Relaxed structures from a DFT study of these cases:
- trichloro(cyclopentadienyl)hafnium adsorbed on a full inhibitor layer of aniline (bound by aniline → C6H6N* + ½ H2; 5.4 per nm²) on bare Cu(111)
- the reaction [C6H6N]* + HfCpCl3 → Cl* + [C6H6N]Hf(C5H5)Cl2 (HfCpCl3 = trichloro(cyclopentadienyl)hafnium) at a full inhibitor layer of aniline (bound by aniline → C6H6N* + ½ H2; 5.4 per nm²) on bare Cu(111)
- the reaction HfCpCl3 → HfCl3* + C5H5* (HfCpCl3 = trichloro(cyclopentadienyl)hafnium) at a full inhibitor layer of aniline (bound by aniline → C6H6N* + ½ H2; 5.4 per nm²) on bare Cu(111)
- trichloro(cyclopentadienyl)hafnium adsorbed on a full inhibitor layer of aniline (bound by aniline → C6H6N* + ½ H2; 5.4 per nm²), less one molecule per cell, on bare Cu(111)
- the reaction HfCpCl3 → Hf(C5H5)Cl2* + Cl* (HfCpCl3 = trichloro(cyclopentadienyl)hafnium) at a full inhibitor layer of aniline (bound by aniline → C6H6N* + ½ H2; 5.4 per nm²), less one molecule per cell, on bare Cu(111)
- the reaction HfCpCl3 → HfCl3* + C5H5* (HfCpCl3 = trichloro(cyclopentadienyl)hafnium) at a full inhibitor layer of aniline (bound by aniline → C6H6N* + ½ H2; 5.4 per nm²), less one molecule per cell, on bare Cu(111)
- the reaction [C6H6N]* + HfCpCl3 → Cl* + [C6H6N]Hf(C5H5)Cl2 (HfCpCl3 = trichloro(cyclopentadienyl)hafnium) at a full inhibitor layer of aniline (bound by aniline → C6H6N* + ½ H2; 5.4 per nm²), less one molecule per cell, on bare Cu(111)

They can include metastable forms and reference structures, such as a clean host or a free molecule. Learned potentials proposed many of the starting structures, and made any amorphous part.

A slab (C53Cl3Cu108H53HfN8), relaxed in r2SCAN+rVV10 with the first 54 atoms held:
226
Lattice="13.0813 0 0 -6.5407 11.3288 0 0 0 32.5" pbc="T T F"
Cu 2.907 0 6
Cu 7.267 0 6
Cu 11.628 0 6
Cu 0.727 1.259 6
Cu 5.087 1.259 6
Cu 9.448 1.259 6
Cu -1.454 2.518 6
Cu 2.907 2.518 6
Cu 7.267 2.518 6
Cu 0.727 3.776 6
Cu 5.087 3.776 6
Cu 9.448 3.776 6
Cu -1.454 5.035 6
Cu 2.907 5.035 6
Cu 7.267 5.035 6
Cu -3.634 6.294 6
Cu 0.727 6.294 6
Cu 5.087 6.294 6
Cu -1.454 7.553 6
Cu 2.907 7.553 6
Cu 7.267 7.553 6
Cu -3.634 8.811 6
Cu 0.727 8.811 6
Cu 5.087 8.811 6
Cu -5.814 10.07 6
Cu -1.453 10.07 6
Cu 2.907 10.07 6
Cu 1.454 0 8.056
Cu 5.814 0 8.056
Cu 10.174 0 8.056
Cu -0.727 1.259 8.056
Cu 3.634 1.259 8.056
Cu 7.994 1.259 8.056
Cu 1.454 2.518 8.056
Cu 5.814 2.518 8.056
Cu 10.174 2.518 8.056
Cu -0.727 3.776 8.056
Cu 3.634 3.776 8.056
Cu 7.994 3.776 8.056
Cu -2.907 5.035 8.056
Cu 1.454 5.035 8.056
Cu 5.814 5.035 8.056
Cu -0.727 6.294 8.056
Cu 3.634 6.294 8.056
Cu 7.994 6.294 8.056
Cu -2.907 7.553 8.056
Cu 1.454 7.553 8.056
Cu 5.814 7.553 8.056
Cu -5.087 8.811 8.056
Cu -0.727 8.811 8.056
Cu 3.634 8.811 8.056
Cu -2.907 10.07 8.056
Cu 1.454 10.07 8.056
Cu 5.814 10.07 8.056
Cu 8.681 0.003 10.064
Cu 6.527 1.211 10.089
Cu 2.172 1.283 10.142
Cu 10.898 1.257 10.098
Cu 4.346 2.503 10.088
Cu 8.714 2.522 10.083
Cu 10.894 3.746 10.089
Cu 2.184 3.78 10.112
Cu 6.489 3.75 10.095
Cu 0.017 5.045 10.077
Cu 4.327 5.007 10.136
Cu 8.743 4.996 10.128
Cu -2.225 6.277 10.094
Cu 2.193 6.318 10.123
Cu 6.56 6.274 10.088
Cu 0.025 7.546 10.132
Cu 4.369 7.541 10.079
Cu -2.193 8.792 10.07
Cu 2.172 8.801 10.078
Cu -0.04 10.045 10.131
Cu 4.386 10.04 10.064
Cu -4.353 10.056 10.114
Cu -6.518 11.32 10.097
Cu -2.229 11.306 10.126
Cu -0.023 2.475 10.159
Cu 8.721 7.544 10.152
Cu 6.54 8.747 10.167
Cu -1.43 5.037 12.021
Cu -1.442 7.499 12.04
Cu 2.918 10.16 11.977
Cu 11.632 0.008 12.062
Cu 5.084 1.217 12.063
Cu 9.416 1.225 12.082
Cu 7.254 2.447 12.063
Cu 0.716 3.761 12.072
Cu 7.254 4.927 12.054
Cu 5.122 6.251 12.055
Cu 3.026 7.665 12.13
Cu 7.262 10.015 12.075
Cu 2.824 0.078 12.202
Cu -1.453 2.531 12.238
Cu 2.96 2.612 12.177
Cu 5.115 3.742 12.248
Cu 9.428 3.662 12.228
Cu 2.848 5.165 12.185
Cu 9.439 6.209 12.237
Cu 0.705 6.302 12.239
Cu -3.617 8.787 12.17
Cu 0.789 8.802 12.178
Cu 5.153 8.821 12.23
Cu -1.555 10.03 12.152
Cu 0.678 11.311 12.232
Cu 0.691 1.241 12.283
Cu 7.278 7.434 12.294
N 3.963 3.323 13.837
N 10.75 3.308 13.85
N 1.888 5.996 13.824
N 3.888 8.611 13.768
N -2.623 9.366 13.833
N 0.549 10.067 13.762
N 1.819 0.749 13.884
H 7.327 4.203 13.947
N 8.381 6.735 13.883
H -2.348 4.313 14.037
H -1.501 6.871 13.994
H 3.402 9.488 13.97
H -0.359 9.641 13.957
H 3.51 4.197 14.102
H 2.328 6.886 14.055
H 7.124 9.659 14.096
H 5.175 0.903 14.207
H 2.278 1.608 14.182
H 0.722 3.586 14.241
H -4.294 7.598 14.239
H -3.061 10.224 14.164
H 5.109 6.252 14.328
H 11.569 0.779 14.383
H 8.34 0.978 14.569
C 7.612 4.627 14.917
C 4.33 2.712 15.047
C 8.148 5.917 15.001
C -1.684 7.37 14.952
C 4.285 8.127 15.025
C -2.258 8.646 14.987
C -5.643 10.113 15.043
C 1.078 10.336 15.043
C 1.511 0.041 15.056
C 4.936 1.454 15.121
C 10.884 2.696 15.104
C 0.97 4.148 15.147
C 1.555 5.412 15.052
C 4.888 6.879 15.196
C 11.352 1.385 15.265
C 8.207 0.234 15.354
H 0.419 8.455 15.837
H 6.997 2.848 15.93
C 7.413 3.841 16.041
H -0.91 5.708 16.049
H 3.596 9.888 16.042
C -1.349 6.694 16.115
C 0.865 9.412 16.074
H 3.588 4.349 16.224
H 10.25 4.453 16.162
C 1.838 6.098 16.245
H 2.289 7.08 16.198
H 6.76 8.428 16.158
C 4.039 8.908 16.163
C 7.215 9.407 16.212
C 1.861 0.573 16.308
C 5.249 0.89 16.349
C 4.059 3.376 16.254
C 10.631 3.445 16.263
C 8.472 6.384 16.284
C -2.487 9.208 16.252
H -2.947 10.184 16.314
H 2.346 1.539 16.353
H 0.249 2.608 16.428
C 0.694 3.589 16.383
H -4.186 7.374 16.39
H -0.829 11.244 16.385
C 11.601 0.872 16.528
C 5.199 6.423 16.467
H 5.662 5.455 16.579
H 5.449 11.196 16.621
C 8.508 0.548 16.671
H 8.912 1.526 16.891
C 7.722 4.335 17.305
C 8.254 5.613 17.415
C -1.57 7.272 17.36
C 4.346 8.442 17.43
C -2.143 8.536 17.415
C 1.178 9.727 17.384
C -5.517 9.947 17.447
C 4.973 1.558 17.536
C 4.381 2.814 17.478
C 10.895 2.934 17.523
C 1.555 5.536 17.479
C -4.933 11.208 17.482
C 0.981 4.274 17.56
C 4.924 7.189 17.594
C 11.391 1.643 17.668
C 1.723 10.969 17.695
H 7.532 3.729 18.183
H 0.991 8.995 18.162
H -1.308 6.734 18.263
H 4.137 9.073 18.288
H 1.892 0.33 18.427
H 4.156 3.369 18.383
H 10.732 3.571 18.386
H 8.508 6.025 18.385
H 1.791 6.096 18.378
H -2.339 9.011 18.371
H 7.38 9.385 18.355
H 5.214 1.087 18.482
H 0.751 3.823 18.518
H 11.623 1.237 18.647
H 5.176 6.813 18.578
H 1.955 11.227 18.722
H 9.093 2.273 19.333
H 6.503 2.345 20.023
C 8.697 2.165 20.333
C 7.333 2.198 20.698
Cl -2.815 5.181 20.689
Cl 6.564 5.375 20.788
C 9.463 1.992 21.514
H 10.54 1.954 21.567
Hf 8.383 4.216 21.687
C 7.252 2.06 22.106
C 8.57 1.921 22.608
H 6.348 2.081 22.696
H 8.843 1.821 23.647
Cl 8.471 4.925 23.91

A slab (C53Cl3Cu108H53HfN8), relaxed in r2SCAN+rVV10 with the first 54 atoms held:
226
Lattice="13.0813 0 0 -6.5407 11.3288 0 0 0 32.5" pbc="T T F"
Cu 2.907 0 6
Cu 7.267 0 6
Cu 11.628 0 6
Cu 0.727 1.259 6
Cu 5.087 1.259 6
Cu 9.448 1.259 6
Cu -1.454 2.518 6
Cu 2.907 2.518 6
Cu 7.267 2.518 6
Cu 0.727 3.776 6
Cu 5.087 3.776 6
Cu 9.448 3.776 6
Cu -1.454 5.035 6
Cu 2.907 5.035 6
Cu 7.267 5.035 6
Cu -3.634 6.294 6
Cu 0.727 6.294 6
Cu 5.087 6.294 6
Cu -1.454 7.553 6
Cu 2.907 7.553 6
Cu 7.267 7.553 6
Cu -3.634 8.811 6
Cu 0.727 8.811 6
Cu 5.087 8.811 6
Cu -5.814 10.07 6
Cu -1.453 10.07 6
Cu 2.907 10.07 6
Cu 1.454 0 8.056
Cu 5.814 0 8.056
Cu 10.174 0 8.056
Cu -0.727 1.259 8.056
Cu 3.634 1.259 8.056
Cu 7.994 1.259 8.056
Cu 1.454 2.518 8.056
Cu 5.814 2.518 8.056
Cu 10.174 2.518 8.056
Cu -0.727 3.776 8.056
Cu 3.634 3.776 8.056
Cu 7.994 3.776 8.056
Cu -2.907 5.035 8.056
Cu 1.454 5.035 8.056
Cu 5.814 5.035 8.056
Cu -0.727 6.294 8.056
Cu 3.634 6.294 8.056
Cu 7.994 6.294 8.056
Cu -2.907 7.553 8.056
Cu 1.454 7.553 8.056
Cu 5.814 7.553 8.056
Cu -5.087 8.811 8.056
Cu -0.727 8.811 8.056
Cu 3.634 8.811 8.056
Cu -2.907 10.07 8.056
Cu 1.454 10.07 8.056
Cu 5.814 10.07 8.056
Cu 8.683 0.004 10.059
Cu 6.529 1.213 10.083
Cu 2.173 1.283 10.139
Cu 10.899 1.258 10.093
Cu 4.347 2.504 10.082
Cu 8.716 2.524 10.082
Cu 10.894 3.747 10.087
Cu 2.185 3.78 10.107
Cu 6.489 3.751 10.091
Cu 0.017 5.045 10.071
Cu 4.327 5.007 10.132
Cu 8.744 4.996 10.126
Cu -2.225 6.278 10.089
Cu 2.193 6.318 10.12
Cu 6.56 6.274 10.082
Cu 0.026 7.547 10.13
Cu 4.367 7.543 10.074
Cu -2.193 8.792 10.065
Cu 2.17 8.802 10.078
Cu -0.039 10.045 10.128
Cu 4.386 10.042 10.059
Cu -4.352 10.056 10.11
Cu -6.518 11.321 10.092
Cu -2.229 11.307 10.12
Cu -0.023 2.475 10.155
Cu 8.72 7.543 10.15
Cu 6.538 8.746 10.164
Cu 5.085 1.22 12.05
Cu 7.254 4.93 12.047
Cu -1.428 5.043 12.013
Cu 5.123 6.256 12.043
Cu -1.443 7.502 12.031
Cu 2.921 10.162 11.971
Cu 11.634 0.012 12.056
Cu 9.418 1.226 12.073
Cu 7.255 2.451 12.057
Cu 0.718 3.765 12.061
Cu 3.023 7.668 12.125
Cu -1.558 10.032 12.14
Cu 7.262 10.016 12.065
Cu 2.824 0.079 12.197
Cu -1.451 2.534 12.234
Cu 2.962 2.615 12.171
Cu 5.114 3.747 12.245
Cu 9.43 3.662 12.239
Cu 2.849 5.167 12.18
Cu 9.439 6.208 12.233
Cu 0.706 6.308 12.236
Cu -3.617 8.787 12.165
Cu 0.785 8.808 12.184
Cu 5.152 8.825 12.229
Cu 0.68 11.316 12.226
Cu 0.692 1.245 12.279
Cu 7.277 7.437 12.294
N 3.962 3.326 13.833
N 10.753 3.324 13.846
N 1.891 5.996 13.82
N 3.885 8.616 13.765
N -2.624 9.367 13.829
N 0.535 10.078 13.758
N 1.821 0.754 13.879
N 8.383 6.735 13.881
H 7.332 4.202 13.954
H -2.321 4.33 14.031
H -1.497 6.874 14.003
H 2.336 6.884 14.047
H 3.396 9.491 13.964
H -0.383 9.677 13.955
H 3.505 4.199 14.094
H 7.129 9.663 14.101
H 5.179 0.908 14.213
H 2.283 1.612 14.172
H -4.288 7.598 14.234
H -3.064 10.226 14.155
H 0.72 3.589 14.251
H 5.103 6.256 14.335
H 11.573 0.796 14.384
H 8.331 0.986 14.563
C 7.61 4.632 14.923
C 4.33 2.72 15.045
C 8.146 5.923 15.002
C -1.685 7.377 14.959
C 4.283 8.137 15.023
C -2.261 8.653 14.986
C -5.642 10.124 15.045
C 1.071 10.344 15.037
C 1.511 0.052 15.053
C 4.938 1.464 15.123
C 10.881 2.712 15.102
C 1.554 5.421 15.051
C 0.967 4.158 15.153
C 4.884 6.889 15.199
C 8.202 0.241 15.346
C 11.351 1.402 15.264
H 0.414 8.463 15.833
H 6.985 2.863 15.944
H 3.597 9.903 16.034
C 7.403 3.855 16.051
H -0.911 5.722 16.067
C -1.352 6.707 16.126
C 0.861 9.419 16.068
C 4.058 3.389 16.249
H 3.585 4.361 16.215
H 10.241 4.469 16.157
C 1.836 6.114 16.24
H 2.288 7.096 16.189
H 6.758 8.446 16.171
C 4.039 8.922 16.159
C -2.491 9.221 16.248
C 7.213 9.425 16.219
C 1.858 0.591 16.302
H 2.342 1.558 16.344
C 10.624 3.461 16.259
C 8.467 6.397 16.284
H -2.951 10.198 16.304
C 5.251 0.905 16.354
H 0.245 2.627 16.443
C 0.689 3.607 16.393
H -4.189 7.385 16.386
H -0.825 11.26 16.395
C 11.596 0.889 16.528
C 5.195 6.437 16.472
H 5.654 5.469 16.587
H 5.444 11.214 16.622
C 8.51 0.554 16.663
H 8.914 1.532 16.881
C 7.706 4.355 17.313
C 8.242 5.633 17.418
C -1.577 7.292 17.368
C 4.344 8.461 17.428
C -2.15 8.557 17.415
C 1.18 9.734 17.378
C 4.974 1.578 17.538
C 4.38 2.833 17.475
C 10.887 2.952 17.52
C 1.553 5.559 17.478
C -5.521 9.972 17.451
C -4.937 11.233 17.48
C 0.978 4.297 17.565
C 4.92 7.207 17.596
C 11.383 1.66 17.667
C 1.728 10.975 17.686
H 7.5 3.76 18.195
H 0.995 9.001 18.157
H -1.316 6.76 18.275
H 4.135 9.095 18.282
H 1.886 0.361 18.423
H 4.154 3.39 18.379
H 10.721 3.589 18.383
H 8.492 6.048 18.388
H 1.79 6.124 18.373
H -2.348 9.037 18.368
H 7.374 9.417 18.363
H 5.216 1.112 18.487
H 0.748 3.853 18.527
H 11.612 1.254 18.647
H 5.172 6.835 18.582
H 1.966 11.23 18.713
H 9.002 2.308 19.245
H 6.487 2.228 20.173
C 8.707 2.165 20.275
Cl -2.826 5.23 20.707
C 7.382 2.118 20.765
Cl 6.553 5.278 20.791
H 10.665 2.036 21.328
C 9.587 2.017 21.377
Hf 8.41 4.177 21.687
C 7.441 1.958 22.171
C 8.806 1.885 22.546
H 6.597 1.92 22.844
H 9.179 1.786 23.554
Cl 8.458 4.854 23.921

A slab (C53Cl3Cu108H53HfN8), relaxed in r2SCAN+rVV10 with the first 54 atoms held:
226
Lattice="13.0813 0 0 -6.5407 11.3288 0 0 0 32.5" pbc="T T F"
Cu 2.907 0 6
Cu 7.267 0 6
Cu 11.628 0 6
Cu 0.727 1.259 6
Cu 5.087 1.259 6
Cu 9.448 1.259 6
Cu -1.454 2.518 6
Cu 2.907 2.518 6
Cu 7.267 2.518 6
Cu 0.727 3.776 6
Cu 5.087 3.776 6
Cu 9.448 3.776 6
Cu -1.454 5.035 6
Cu 2.907 5.035 6
Cu 7.267 5.035 6
Cu -3.634 6.294 6
Cu 0.727 6.294 6
Cu 5.087 6.294 6
Cu -1.454 7.553 6
Cu 2.907 7.553 6
Cu 7.267 7.553 6
Cu -3.634 8.811 6
Cu 0.727 8.811 6
Cu 5.087 8.811 6
Cu -5.814 10.07 6
Cu -1.453 10.07 6
Cu 2.907 10.07 6
Cu 1.454 0 8.056
Cu 5.814 0 8.056
Cu 10.174 0 8.056
Cu -0.727 1.259 8.056
Cu 3.634 1.259 8.056
Cu 7.994 1.259 8.056
Cu 1.454 2.518 8.056
Cu 5.814 2.518 8.056
Cu 10.174 2.518 8.056
Cu -0.727 3.776 8.056
Cu 3.634 3.776 8.056
Cu 7.994 3.776 8.056
Cu -2.907 5.035 8.056
Cu 1.454 5.035 8.056
Cu 5.814 5.035 8.056
Cu -0.727 6.294 8.056
Cu 3.634 6.294 8.056
Cu 7.994 6.294 8.056
Cu -2.907 7.553 8.056
Cu 1.454 7.553 8.056
Cu 5.814 7.553 8.056
Cu -5.087 8.811 8.056
Cu -0.727 8.811 8.056
Cu 3.634 8.811 8.056
Cu -2.907 10.07 8.056
Cu 1.454 10.07 8.056
Cu 5.814 10.07 8.056
Cu 8.683 0.005 10.058
Cu 6.534 1.217 10.086
Cu 2.175 1.283 10.14
Cu 10.904 1.269 10.094
Cu -0.017 2.477 10.139
Cu 4.344 2.504 10.083
Cu 8.73 2.533 10.088
Cu 6.489 3.749 10.091
Cu -2.168 3.774 10.124
Cu 2.172 3.786 10.105
Cu -0.03 5.043 10.119
Cu 4.323 5.005 10.134
Cu 8.749 5 10.123
Cu -2.213 6.239 10.142
Cu 2.181 6.318 10.116
Cu 6.56 6.272 10.085
Cu 0.013 7.533 10.12
Cu 4.366 7.539 10.076
Cu 8.727 7.536 10.149
Cu -2.193 8.782 10.066
Cu 2.174 8.801 10.071
Cu -0.04 10.046 10.121
Cu 4.391 10.04 10.062
Cu -4.352 10.054 10.108
Cu -6.515 11.322 10.093
Cu -2.228 11.304 10.121
Cu 6.538 8.74 10.168
Cu 0.723 3.745 12.044
Cu 7.264 4.925 12.05
Cu 5.121 6.246 12.05
Cu -1.45 7.49 12.015
Cu 2.919 10.161 11.969
Cu 11.634 0.008 12.056
Cu 5.092 1.222 12.051
Cu 9.426 1.23 12.073
Cu 7.273 2.449 12.065
Cu 3.036 7.658 12.127
Cu 0.789 8.788 12.143
Cu -1.556 10.037 12.143
Cu 7.259 10.016 12.067
Cu 2.827 0.078 12.192
Cu -1.441 2.53 12.19
Cu 2.969 2.616 12.169
Cu 5.124 3.742 12.239
Cu 9.461 3.683 12.218
Cu 2.832 5.172 12.169
Cu 9.403 6.227 12.215
Cu 0.678 6.276 12.183
Cu -3.622 8.79 12.157
Cu 5.147 8.823 12.242
Cu 0.677 11.302 12.219
Cu 0.706 1.238 12.285
Cu 7.261 7.443 12.298
N 3.976 3.318 13.843
N 10.991 3.457 13.802
N 1.781 6.049 13.843
N 3.854 8.604 13.788
N -2.637 9.368 13.826
N 0.552 10.041 13.754
N 1.834 0.74 13.918
H -2.074 4.473 13.883
N 8.38 6.752 13.902
H -1.552 6.857 13.903
H -0.329 9.564 13.945
H 7.312 4.236 13.979
H 3.377 9.49 13.967
H 3.545 4.204 14.102
H 2.159 6.972 14.056
H 7.013 9.728 14.109
H 5.156 0.88 14.228
H 2.332 1.579 14.207
H 0.807 3.571 14.2
H -4.301 7.622 14.245
H -3.064 10.225 14.171
H 11.826 0.999 14.392
H 5.067 6.258 14.384
H 8.308 0.98 14.498
C 7.588 4.664 14.948
C -1.683 7.354 14.874
C -2.247 8.635 14.949
C 4.352 2.718 15.049
C 1.548 5.423 15.041
C 8.134 5.953 15.023
C 4.239 8.14 15.049
C 1.066 10.345 15.024
C 1.539 0.019 15.077
C 4.943 1.452 15.136
C 11.004 2.878 15.051
C 1.069 4.112 15.112
C -5.693 10.13 15.056
C 4.84 6.893 15.244
C 8.186 0.256 15.302
C 11.481 1.567 15.256
H -0.846 5.695 15.901
H 0.414 8.49 15.876
H 6.952 2.9 15.966
C -1.295 6.675 16.016
H 3.568 9.923 16.043
C 7.374 3.89 16.077
H 10.077 4.541 16.085
H 6.657 8.452 16.142
C 0.859 9.453 16.086
C 10.57 3.585 16.21
H 3.679 4.389 16.21
H 2.175 7.119 16.227
C 4.001 8.94 16.18
C -2.427 9.173 16.233
C 7.16 9.404 16.212
C 1.98 0.474 16.336
H 0.748 2.396 16.333
C 4.117 3.402 16.253
C 0.97 3.455 16.331
C 1.826 6.095 16.263
C 8.457 6.423 16.31
H -2.877 10.15 16.322
C 5.273 0.908 16.369
H 2.576 1.374 16.391
H -4.191 7.408 16.414
H -0.814 11.258 16.41
C 11.592 1.014 16.522
C 5.159 6.461 16.522
H 12.01 0.02 16.626
C 8.465 0.614 16.61
H 5.633 5.501 16.646
H 8.82 1.613 16.803
C 7.678 4.384 17.343
C -1.463 7.231 17.279
C 8.226 5.658 17.444
C -2.043 8.489 17.373
C 1.166 9.809 17.388
C 4.459 2.862 17.481
C 10.589 2.982 17.488
Cu -0.74 3.943 17.459
C 1.282 4.121 17.548
C 1.698 5.471 17.476
C 4.301 8.491 17.454
C -5.505 9.882 17.452
C -4.825 11.091 17.498
C 5.039 1.6 17.552
C 4.881 7.241 17.639
C 11.17 1.708 17.654
C 1.693 11.066 17.664
H 7.484 3.78 18.223
H -1.14 6.696 18.166
H 0.982 9.098 18.187
H 10.054 3.464 18.3
H -2.198 8.954 18.341
H 4.09 9.136 18.302
H 7.389 9.302 18.349
H 2.103 0.139 18.439
H 4.282 3.448 18.378
H 1.478 3.542 18.445
H 1.958 6.006 18.382
H 8.482 6.074 18.414
H 5.324 1.161 18.501
H 11.177 1.231 18.627
H 5.134 6.881 18.63
H 8.447 0.039 18.683
H 0.285 1.644 19.287
H 2.782 1.876 20.247
Cl -1.02 4.628 20.173
C 0.572 1.63 20.329
C 1.886 1.743 20.835
Cl 2.6 4.944 21.018
H 11.694 1.42 21.371
C -0.313 1.503 21.431
Hf 0.665 3.768 21.585
C 1.815 1.693 22.25
C 0.457 1.53 22.616
H 2.649 1.782 22.931
H 0.074 1.476 23.623
Cl 0.09 4.588 23.69

A slab (C48Cu108H48N8), relaxed in r2SCAN+rVV10 with the first 54 atoms held:
212
Lattice="13.0813 0 0 -6.5407 11.3288 0 0 0 27.5" pbc="T T F"
Cu 2.907 0 6
Cu 7.267 0 6
Cu 11.628 0 6
Cu 0.727 1.259 6
Cu 5.087 1.259 6
Cu 9.448 1.259 6
Cu -1.454 2.518 6
Cu 2.907 2.518 6
Cu 7.267 2.518 6
Cu 0.727 3.776 6
Cu 5.087 3.776 6
Cu 9.448 3.776 6
Cu -1.454 5.035 6
Cu 2.907 5.035 6
Cu 7.267 5.035 6
Cu -3.634 6.294 6
Cu 0.727 6.294 6
Cu 5.087 6.294 6
Cu -1.454 7.553 6
Cu 2.907 7.553 6
Cu 7.267 7.553 6
Cu -3.634 8.811 6
Cu 0.727 8.811 6
Cu 5.087 8.811 6
Cu -5.814 10.07 6
Cu -1.453 10.07 6
Cu 2.907 10.07 6
Cu 1.454 0 8.055
Cu 5.814 0 8.055
Cu 10.174 0 8.055
Cu -0.727 1.259 8.055
Cu 3.634 1.259 8.055
Cu 7.994 1.259 8.055
Cu 1.454 2.518 8.055
Cu 5.814 2.518 8.055
Cu 10.174 2.518 8.055
Cu -0.727 3.776 8.055
Cu 3.634 3.776 8.055
Cu 7.994 3.776 8.055
Cu -2.907 5.035 8.055
Cu 1.454 5.035 8.055
Cu 5.814 5.035 8.055
Cu -0.727 6.294 8.055
Cu 3.634 6.294 8.055
Cu 7.994 6.294 8.055
Cu -2.907 7.553 8.055
Cu 1.454 7.553 8.055
Cu 5.814 7.553 8.055
Cu -5.087 8.811 8.055
Cu -0.727 8.811 8.055
Cu 3.634 8.811 8.055
Cu -2.907 10.07 8.055
Cu 1.454 10.07 8.055
Cu 5.814 10.07 8.055
Cu 2.188 8.783 10.05
Cu 8.678 0.014 10.069
Cu 2.173 1.243 10.093
Cu 6.51 1.235 10.085
Cu 10.899 1.259 10.091
Cu 4.383 2.493 10.131
Cu 8.709 2.527 10.09
Cu 2.177 3.785 10.068
Cu 6.501 3.767 10.109
Cu 10.899 3.752 10.095
Cu 0.008 5.046 10.077
Cu 4.346 5.023 10.096
Cu 8.757 5.009 10.143
Cu -2.211 6.314 10.133
Cu 6.576 6.283 10.088
Cu -0.013 7.536 10.085
Cu 4.344 7.55 10.095
Cu 8.714 7.534 10.099
Cu -2.137 8.802 10.127
Cu 4.39 10.037 10.07
Cu -4.355 10.071 10.088
Cu -0.031 10.067 10.064
Cu -6.524 11.321 10.1
Cu -2.215 11.301 10.149
Cu -0.017 2.478 10.159
Cu 2.179 6.283 10.202
Cu 6.524 8.748 10.195
Cu 2.893 2.539 12.014
Cu -1.441 5.031 12.021
Cu 5.163 6.319 12.002
Cu -3.585 8.846 12.005
Cu 0.78 8.848 11.976
Cu 2.888 10.138 11.964
Cu 9.4 1.221 12.07
Cu 7.237 2.499 12.08
Cu 0.726 3.806 12.071
Cu 7.268 4.97 12.083
Cu 7.253 10.017 12.107
Cu 5.106 11.321 12.051
Cu 5.059 1.247 12.196
Cu -1.438 2.519 12.238
Cu 9.426 3.702 12.24
Cu 2.878 5.026 12.237
Cu 0.736 6.344 12.246
Cu 9.459 6.258 12.245
Cu -1.459 7.527 12.222
Cu 2.942 7.557 12.207
Cu -3.715 11.323 12.226
Cu 0.713 11.301 12.165
Cu 0.721 1.281 12.262
Cu 5.082 3.775 12.261
Cu 7.314 7.505 12.331
Cu 5.104 8.816 12.325
H -1.484 10.249 12.852
N -0.882 10.972 13.256
N 10.59 3.107 13.818
N 4.069 4.571 13.781
N -0.185 7.304 13.785
N 3.719 8.57 13.778
N 1.975 0.795 13.853
N 8.547 6.995 13.894
H 3.102 9.383 13.875
H 10.899 0.43 14.025
H 0.082 8.259 14.032
H 2.448 1.65 14.148
H 4.356 5.515 14.051
H -2.289 4.037 14.181
H -0.234 4.641 14.206
H 6.937 4.833 14.195
H -3.964 7.794 14.164
H -5.304 9.574 14.371
H 4.923 2.215 14.713
H -2.875 9.988 14.697
C -0.914 10.863 14.657
H 5.676 7.068 14.823
C 10.483 0.911 14.913
C 10.308 2.299 14.928
C 1.304 0.313 14.972
H 7.56 0.437 14.958
C 3.696 3.952 15.001
C -0.37 6.633 15.01
C -0.422 5.24 15.099
C 7.448 5.158 15.105
C 8.302 6.27 15.068
C 3.774 8.029 15.073
C -5.587 10.302 15.13
C -2.021 10.288 15.299
C 4.247 2.73 15.393
C 0.16 11.303 15.439
C 4.859 7.27 15.513
H 2.404 5.566 15.586
H 1.895 8.903 15.65
H 1.236 2.259 15.892
C 2.856 4.629 15.893
C 10.25 0.148 16.044
C 0.953 1.219 16.006
C 2.747 8.32 15.986
H 3.886 10.412 16.009
C 9.905 2.889 16.133
H 9.784 3.963 16.169
C -0.459 7.366 16.199
H -0.366 8.441 16.159
H 6.523 3.633 16.281
C 7.196 4.482 16.288
C -0.61 4.611 16.322
C 8.912 6.661 16.273
H -3.466 7.489 16.268
H 6.381 8.863 16.268
C 6.772 9.873 16.256
H -0.631 3.53 16.359
C 4.022 2.236 16.674
C -2.03 10.112 16.672
C 4.943 6.878 16.844
C 0.141 11.116 16.816
H 4.48 1.305 16.975
C 0.247 0.815 17.111
C 9.868 0.748 17.237
C 2.649 4.141 17.174
H 5.804 6.312 17.172
H -2.886 9.646 17.153
C 9.701 2.127 17.271
C 2.841 7.935 17.312
C 6.383 10.795 17.258
H 7.527 0.121 17.401
C -0.665 6.739 17.417
C -0.94 10.507 17.442
C 7.781 4.9 17.48
C -0.758 5.353 17.488
C 8.65 5.985 17.457
C 3.244 2.951 17.576
C 3.952 7.222 17.754
H -0.047 1.545 17.858
H 2.021 4.702 17.855
H 2.039 8.191 17.996
Cu -5.19 9.739 18.016
H 5.629 10.529 17.992
H 9.723 0.147 18.128
H 9.406 2.621 18.19
H -0.752 7.347 18.313
H 7.568 4.378 18.405
H -0.919 4.854 18.437
H 9.152 6.305 18.363
H -0.939 10.36 18.514
H 3.09 2.573 18.579
H 4.036 6.917 18.79
H 2.723 0.396 19.278
N -4.081 9.114 19.321
H -4.072 8.133 19.566
C -3.072 11.226 19.893
C -3.134 9.819 20.001
H 4.482 1.701 20.42
C 4.456 0.623 20.532
C -2.166 9.191 20.816
H -2.198 8.112 20.93
C -1.121 11.314 21.311
C -1.18 9.928 21.449
H 6.192 0.555 21.811
H -0.446 9.415 22.06
